Relaxed structures from a DFT study of one Ag atom on free-standing graphene with a single C vacancy

They can include metastable forms and reference structures, such as a clean host or a free molecule. Learned potentials proposed many of the starting structures, and made any amorphous part.

A slab (C71), relaxed in r2SCAN+rVV10:
71
Lattice="14.7285 0 0 -7.3642 12.7552 0 0 0 14" pbc="T T F"
C 7.357 0.004 6.998
C 9.801 0.019 6.996
C 12.254 0.056 6.996
C -0.164 1.292 6.997
C 2.418 1.38 7.001
C 4.882 1.409 7
C 7.332 1.423 6.998
C 9.77 1.435 6.995
C 12.186 1.463 6.995
C 1.123 1.99 6.998
C 3.636 2.106 7
C 6.102 2.129 6.999
C 8.55 2.14 6.996
C 13.438 2.107 6.995
C 10.986 2.156 6.995
C -1.262 3.53 6.995
C 1.163 3.46 6.996
C 3.644 3.528 6.998
C 6.101 3.55 6.997
C 8.553 3.56 6.996
C 11.002 3.569 6.995
C -0.031 4.217 6.995
C 2.405 4.206 6.996
C 12.244 4.25 6.995
C 4.872 4.253 6.997
C 7.328 4.268 6.996
C 9.781 4.273 6.995
C -0.012 5.647 6.995
C 2.43 5.645 6.996
C -2.469 5.663 6.996
C 4.885 5.678 6.996
C 7.336 5.689 6.997
C 9.793 5.686 6.996
C -1.233 6.362 6.996
C 1.214 6.363 6.995
C 3.663 6.384 6.996
C 6.113 6.402 6.996
C 8.567 6.399 6.997
C 11.035 6.374 6.997
C -3.678 7.785 6.999
C -1.222 7.781 6.997
C 1.229 7.789 6.996
C 3.686 7.821 6.996
C 6.126 7.827 6.997
C 8.581 7.815 6.999
C -4.901 8.492 7
C -2.445 8.489 6.999
C 0.005 8.495 6.997
C 2.456 8.515 6.996
C 7.354 8.546 6.999
C 4.92 8.562 6.996
C -4.876 9.897 7.003
C -2.433 9.903 7.001
C 0.011 9.915 6.998
C 2.463 9.934 6.996
C 4.945 10.01 6.996
C 7.374 9.963 7
C -6.097 10.611 7.003
C -3.656 10.609 7.003
C -1.214 10.621 7
C 1.234 10.634 6.997
C 3.692 10.666 6.996
C 6.198 10.78 6.998
C -6.012 11.969 7.005
C -3.649 12.022 7.003
C -1.221 12.04 7
C 1.221 12.054 6.997
C 3.672 12.076 6.996
C 6.159 12.244 6.997
C -4.878 12.722 7.004
C -2.444 12.746 7.002

A slab (C71), relaxed in r2SCAN+rVV10:
71
Lattice="14.7285 0 0 -7.3642 12.7552 0 0 0 14" pbc="T T F"
C 2.395 1.421 6.998
C 4.868 1.408 7.001
C 7.35 1.408 7.002
C 9.833 1.408 7.001
C 12.306 1.421 6.998
C -0.014 1.581 6.994
C 3.632 2.112 7
C 6.11 2.109 7.002
C 8.591 2.109 7.002
C 11.068 2.112 7.001
C -1.233 2.186 6.997
C 1.205 2.186 6.997
C 3.652 3.54 7.002
C 6.116 3.525 7.004
C 8.585 3.525 7.004
C 11.049 3.54 7.003
C -1.24 3.601 7.001
C 1.213 3.601 7.001
C 4.885 4.236 7.004
C 7.35 4.229 7.005
C 9.816 4.236 7.004
C -2.47 4.282 7.003
C -0.014 4.301 7.002
C 2.443 4.282 7.003
C 7.35 5.643 7.006
C -2.471 5.694 7.005
C -0.014 5.713 7.005
C 2.443 5.694 7.005
C 4.889 5.654 7.006
C 9.812 5.654 7.006
C -1.245 6.41 7.006
C 1.217 6.41 7.005
C 3.673 6.386 7.006
C 6.119 6.351 7.006
C 8.581 6.351 7.006
C 11.027 6.386 7.006
C -3.704 7.802 7.005
C -1.246 7.823 7.006
C 1.219 7.823 7.006
C 3.676 7.802 7.005
C 6.118 7.76 7.005
C 8.583 7.76 7.005
C -2.481 8.523 7.005
C -0.014 8.529 7.005
C 2.453 8.523 7.005
C 4.908 8.495 7.004
C 7.35 8.452 7.004
C 9.793 8.495 7.004
C 7.35 9.838 7.001
C -4.948 9.914 7.002
C -2.489 9.938 7.003
C -0.014 9.942 7.003
C 2.461 9.938 7.003
C 4.92 9.914 7.002
C -3.737 10.637 7.001
C -1.256 10.641 7.002
C 1.228 10.641 7.002
C 3.709 10.637 7.001
C 6.166 10.6 7
C 8.534 10.6 7
C -6.338 11.984 6.998
C -3.796 12.049 6.999
C 3.769 12.049 7
C 6.31 11.984 6.998
C -1.27 12.054 7.001
C 1.243 12.054 7.001
C -5.09 12.749 6.998
C 5.062 12.749 6.998
C -2.529 12.751 7
C -0.014 12.752 7.001
C 2.501 12.751 7

A slab (AgC71, net moment 1 μB), relaxed in r2SCAN+rVV10:
72
Lattice="14.7285 0 0 -7.3642 12.7552 0 0 0 14" pbc="T T F"
C 4.915 0.013 5.988
C 7.357 0 6.01
C 4.936 1.429 5.974
C 7.376 1.419 6.011
C 2.514 1.452 6.021
C 3.72 2.149 5.977
C 6.157 2.136 5.983
C 1.245 3.54 6.03
C 8.602 3.544 6.047
C 3.705 3.562 5.974
C 6.154 3.554 5.992
C 0.007 4.224 6.049
C 2.468 4.252 5.989
C 4.927 4.266 5.983
C 7.377 4.26 6.023
C -0.007 5.649 6.023
C 2.452 5.665 5.994
C 4.915 5.68 6.012
C 7.37 5.679 6.048
C -1.234 6.363 6.035
C 1.216 6.363 6.006
C 3.677 6.374 6.011
C -1.245 7.786 6.023
C 1.208 7.781 6.017
C -2.472 8.507 6.034
C -0.02 8.493 6.017
C -2.477 9.926 6.022
C -0.023 9.912 6.017
C -1.247 10.629 6.005
C -3.704 10.651 6.047
C -1.233 12.048 5.993
C -3.678 12.065 6.028
C 2.472 0.045 6.073
C 9.822 1.407 6.12
C 1.274 2.121 6.076
C 8.603 2.125 6.054
C -1.201 3.483 6.102
C 11.057 3.524 6.101
C 9.83 4.247 6.067
C 12.291 4.215 6.091
C -2.453 5.648 6.06
C 9.82 5.671 6.063
C 6.141 6.389 6.055
C 8.592 6.391 6.067
C 11.044 6.378 6.062
C -3.701 7.808 6.059
C 3.664 7.785 6.055
C 6.129 7.804 6.121
C 8.58 7.815 6.1
C 2.432 8.489 6.053
C 4.887 8.49 6.126
C 9.795 8.539 6.09
C 2.423 9.903 6.099
C -4.95 9.975 6.101
C 1.202 10.619 6.052
C 1.209 12.037 6.054
C 2.431 12.744 6.125
C 0.107 1.372 6.196
C 13.546 2.029 6.187
C 11.061 2.104 6.159
C 7.351 8.529 6.16
C 4.864 9.893 6.244
C 3.641 10.607 6.212
C 8.528 10.719 6.185
C 3.635 12.022 6.243
C -6.125 12.163 6.19
C 12.279 1.377 6.268
C 7.331 9.946 6.268
C 6.077 10.601 6.422
C 4.855 12.72 6.42
C 5.971 11.951 6.731
Ag 0.114 0.067 8.026

A slab (AgC71, net moment 1 μB), relaxed in r2SCAN+rVV10:
72
Lattice="14.7285 0 0 -7.3642 12.7552 0 0 0 14" pbc="T T F"
C 7.361 0 6.046
C 7.369 1.416 6.042
C 6.143 2.127 6.028
C 6.143 3.543 6.018
C 3.69 3.554 6.042
C 7.37 4.249 6.026
C 2.465 4.268 6.044
C 4.916 4.254 6.013
C -0.003 5.678 6.05
C 2.455 5.679 6.011
C 4.911 5.669 6.009
C 7.367 5.664 6.033
C -1.232 6.383 6.044
C 1.224 6.384 6.018
C 3.682 6.378 6.006
C 6.138 6.372 6.032
C -1.236 7.8 6.03
C 1.219 7.798 6.016
C 3.673 7.789 6.029
C -2.464 8.509 6.046
C -0.009 8.507 6.023
C 2.446 8.502 6.033
C -0.01 9.923 6.032
C -1.238 10.633 6.041
C -1.234 12.049 6.045
C 4.904 0.007 6.066
C 4.916 1.423 6.051
C 9.826 1.413 6.121
C 3.691 2.136 6.081
C 8.599 2.123 6.065
C 8.598 3.539 6.052
C 11.053 3.537 6.117
C 1.241 3.575 6.126
C 9.825 4.246 6.069
C -2.452 4.253 6.11
C 0.003 4.264 6.118
C -2.456 5.671 6.062
C 9.821 5.665 6.054
C 8.593 6.373 6.05
C 11.044 6.379 6.054
C -3.689 7.799 6.058
C 6.131 7.783 6.077
C 8.589 7.788 6.082
C 4.899 8.485 6.079
C 7.358 8.493 6.121
C 9.809 8.506 6.09
C -4.922 9.926 6.134
C -2.466 9.926 6.056
C 2.443 9.917 6.072
C -3.697 10.637 6.103
C 1.218 10.629 6.054
C 1.223 12.045 6.067
C -3.69 12.055 6.118
C 2.452 12.751 6.121
C 2.442 0.023 6.196
C 2.472 1.443 6.176
C 11.06 2.116 6.172
C -1.222 3.551 6.168
C 4.886 9.891 6.168
C 7.349 9.896 6.218
C 3.669 10.618 6.152
C 8.564 10.633 6.218
C 3.673 12.035 6.195
C 12.284 1.409 6.29
C -1.214 2.129 6.309
C 1.255 2.167 6.258
C 6.11 10.585 6.307
C -6.106 12.034 6.285
C 4.907 12.74 6.337
C 0.047 1.537 6.483
C 6.045 11.946 6.535
Ag -7.278 12.725 7.994

A slab (C71), relaxed in r2SCAN+rVV10:
71
Lattice="14.7285 0 0 -7.3642 12.7552 0 0 0 14" pbc="T T F"
C 4.911 0.017 6.999
C 7.355 0.002 6.996
C 2.458 0.054 7.003
C 0.149 1.289 7.003
C 4.943 1.432 6.999
C 7.381 1.421 6.996
C 9.83 1.406 6.998
C 12.294 1.377 7
C 2.527 1.461 7.003
C -1.138 1.987 7.002
C 1.275 2.105 7.004
C 6.162 2.138 6.997
C 8.611 2.126 6.997
C 11.076 2.104 7
C 3.727 2.154 7.001
C -1.179 3.457 7.003
C 1.247 3.527 7.004
C 8.611 3.547 6.998
C 11.068 3.526 7.002
C 3.71 3.567 7.001
C 6.16 3.558 6.997
C -2.421 4.203 7.003
C 0.014 4.215 7.004
C 2.469 4.247 7.002
C 4.931 4.27 6.999
C 7.384 4.265 6.998
C 9.84 4.251 7
C -2.446 5.642 7.004
C -0.004 5.645 7.003
C 2.453 5.66 7.002
C 4.919 5.684 6.999
C 7.376 5.686 6.998
C 9.827 5.675 7.002
C -3.679 6.381 7.003
C -1.23 6.361 7.003
C 1.217 6.36 7.002
C 3.677 6.371 7
C 6.145 6.397 6.998
C 8.6 6.4 7
C -3.702 7.818 7.003
C -1.245 7.786 7.002
C 1.206 7.778 7
C 3.662 7.782 6.999
C 6.132 7.812 6.998
C 8.586 7.825 7.001
C -2.472 8.512 7.002
C -0.022 8.493 7
C 2.429 8.487 6.999
C 4.884 8.489 6.998
C 7.359 8.543 6.999
C -4.936 8.56 7.002
C -2.479 9.932 7.001
C -0.027 9.913 6.998
C 2.417 9.901 6.997
C 4.859 9.894 6.997
C -4.962 10.008 7.002
C 7.339 9.961 6.999
C -1.25 10.632 6.999
C 1.198 10.618 6.997
C 3.64 10.607 6.996
C 6.081 10.608 6.996
C -3.709 10.663 7.002
C -6.215 10.779 7.001
C 1.205 12.038 6.996
C 3.633 12.019 6.997
C 5.996 11.966 6.997
C -3.688 12.074 7.001
C -1.237 12.052 6.998
C -6.176 12.242 7.002
C 2.428 12.744 6.997
C 4.862 12.719 6.997
